Relaxed structures from a DFT study of these cases:
- solid In(C13H20N2O2)Cl (C13H20N2O2 has SMILES CC([O-])=CC(C)=NCCCN=C(C)C=C(C)[O-]); molecular crystal, 4 formula units per primitive cell
- gaseous In(C13H20N2O2)Cl (C13H20N2O2 has SMILES CC([O-])=CC(C)=NCCCN=C(C)C=C(C)[O-]); 4 formula units per primitive cell

They can include metastable forms, forms that only their symmetry keeps from distorting, and reference structures, such as a clean host or a free molecule. Many lattices were held, and may come from another functional.

The crystal (In(C13H20N2O2)Cl), relaxed in rev-vdW-DF2 with the lattice free:
{"group": "P-1", "cell": {"a": 8.769, "b": 12.512, "c": 14.66, "alpha": 93.87, "beta": 95.76, "gamma": 109.45}, "sites": [["C", "2i", 0.0128, 0.9075, 0.6462], ["C", "2i", 0.0331, 0.2568, 0.1004], ["C", "2i", 0.037, 0.8168, 0.9799], ["C", "2i", 0.0397, 0.1375, 0.9541], ["C", "2i", 0.0721, 0.9412, 0.1255], ["C", "2i", 0.0763, 0.7096, 0.839], ["C", "2i", 0.1715, 0.1174, 0.3623], ["C", "2i", 0.1824, 0.8366, 0.3784], ["C", "2i", 0.1833, 0.6049, 0.6104], ["C", "2i", 0.1934, 0.502, 0.5555], ["C", "2i", 0.1951, 0.5705, 0.1006], ["C", "2i", 0.216, 0.8867, 0.5513], ["C", "2i", 0.2562, 0.0979, 0.8869], ["C", "2i", 0.2676, 0.8252, 0.2961], ["C", "2i", 0.269, 0.385, 0.8086], ["C", "2i", 0.2707, 0.8627, 0.4665], ["C", "2i", 0.2737, 0.4926, 0.9594], ["C", "2i", 0.2743, 0.2414, 0.3556], ["C", "2i", 0.2782, 0.5162, 0.4795], ["C", "2i", 0.3012, 0.4321, 0.4169], ["C", "2i", 0.3101, 0.5856, 0.0288], ["C", "2i", 0.3408, 0.9247, 0.6359], ["C", "2i", 0.3473, 0.4855, 0.8802], ["C", "2i", 0.3922, 0.4743, 0.3374], ["C", "2i", 0.4348, 0.1095, 0.9082], ["C", "2i", 0.4431, 0.7751, 0.1046], ["Cl", "2i", 0.3579, 0.206, 0.6208], ["Cl", "2i", 0.4687, 0.1571, 0.1693], ["H", "2i", 0.0168, 0.6884, 0.7672], ["H", "2i", 0.0376, 0.91, 0.1918], ["H", "2i", 0.0503, 0.863, 0.7026], ["H", "2i", 0.0543, 0.5921, 0.6169], ["H", "2i", 0.0641, 0.0275, 0.126], ["H", "2i", 0.0765, 0, 0.6653], ["H", "2i", 0.0987, 0.6326, 0.8608], ["H", "2i", 0.1049, 0.4844, 0.0905], ["H", "2i", 0.1297, 0.6321, 0.0964], ["H", "2i", 0.1654, 0.4197, 0.9655], ["H", "2i", 0.1701, 0.846, 0.9928], ["H", "2i", 0.1754, 0.3153, 0.8344], ["H", "2i", 0.1809, 0.7613, 0.2433], ["H", "2i", 0.1822, 0.0062, 0.8797], ["H", "2i", 0.1967, 0.7765, 0.8428], ["H", "2i", 0.1978, 0.0656, 0.3062], ["H", "2i", 0.1996, 0.9496, 0.1216], ["H", "2i", 0.2102, 0.4117, 0.7483], ["H", "2i", 0.2109, 0.0874, 0.427], ["H", "2i", 0.2365, 0.6831, 0.5779], ["H", "2i", 0.2365, 0.1293, 0.8193], ["H", "2i", 0.2467, 0.2629, 0.2854], ["H", "2i", 0.2481, 0.6146, 0.6808], ["H", "2i", 0.2614, 0.5849, 0.1708], ["H", "2i", 0.3091, 0.9072, 0.2663], ["H", "2i", 0.3121, 0.8609, 0.6858], ["H", "2i", 0.3133, 0.442, 0.2709], ["H", "2i", 0.322, 0.784, 0.1049], ["H", "2i", 0.3327, 0.6041, 0.4642], ["H", "2i", 0.3414, 0.0058, 0.6704], ["H", "2i", 0.3615, 0.3532, 0.7831], ["H", "2i", 0.3749, 0.8008, 0.3148], ["H", "2i", 0.3989, 0.8699, 0.4705], ["H", "2i", 0.4052, 0.2502, 0.3639], ["H", "2i", 0.4403, 0.5678, 0.3437], ["H", "2i", 0.4561, 0.0451, 0.8608], ["H", "2i", 0.4594, 0.0866, 0.9785], ["H", "2i", 0.4637, 0.9361, 0.6183], ["H", "2i", 0.4756, 0.7515, 0.1735], ["H", "2i", 0.4947, 0.4425, 0.3338], ["In", "2i", 0.1306, 0.245, 0.541], ["In", "2i", 0.3868, 0.2774, 0.0646], ["N", "2i", 0.0615, 0.8742, 0.5586], ["N", "2i", 0.1992, 0.1582, 0.9587], ["N", "2i", 0.2456, 0.3212, 0.4243], ["N", "2i", 0.4323, 0.684, 0.0328], ["O", "2i", 0.0286, 0.8238, 0.3586], ["O", "2i", 0.1173, 0.4056, 0.5869], ["O", "2i", 0.1885, 0.3023, 0.1286], ["O", "2i", 0.4784, 0.5607, 0.8596]]}

A free molecule (13 C, 1 Cl, 20 H, 1 In, 2 N and 2 O atoms), relaxed in rev-vdW-DF2:
39
pbc="F F F"
H 1.931 -0.51 3.635
H -3.813 -0.491 -1.725
H 0.838 -3.669 3.034
H 1.992 -2.759 4.064
H 2.57 -3.74 2.678
H -3.242 -3.522 -0.324
H -4.512 -2.263 -0.47
H -3.592 -2.471 1.055
H 3.069 2.271 2.226
H 2.217 1.643 3.656
H 1.351 2.631 2.447
H -2.558 2.536 -2.369
H -3.659 1.271 -2.971
H -2.098 1.574 -3.78
H 2.655 2.391 0.066
H 0.913 2.698 0.203
H -0.411 2.71 -1.955
H 0.119 1.681 -3.302
H 2.111 0.956 -2.029
H 2.001 2.712 -2.152
Cl 1.592 -1.863 -2.56
O 1.401 -2.259 0.86
O -1.289 -1.771 0.021
C 1.745 -0.611 2.566
C -2.776 -0.52 -1.393
C 1.618 -1.919 2.087
C -2.456 -1.54 -0.501
C 1.761 0.595 1.824
C -1.941 0.512 -1.9
N 1.51 0.678 0.52
N -0.652 0.636 -1.625
C 1.768 -3.079 3.039
C -3.528 -2.496 -0.044
C 2.115 1.851 2.586
C -2.607 1.524 -2.805
C 1.662 1.967 -0.166
C 0.097 1.756 -2.197
C 1.532 1.831 -1.683
In 0.564 -0.941 -0.616
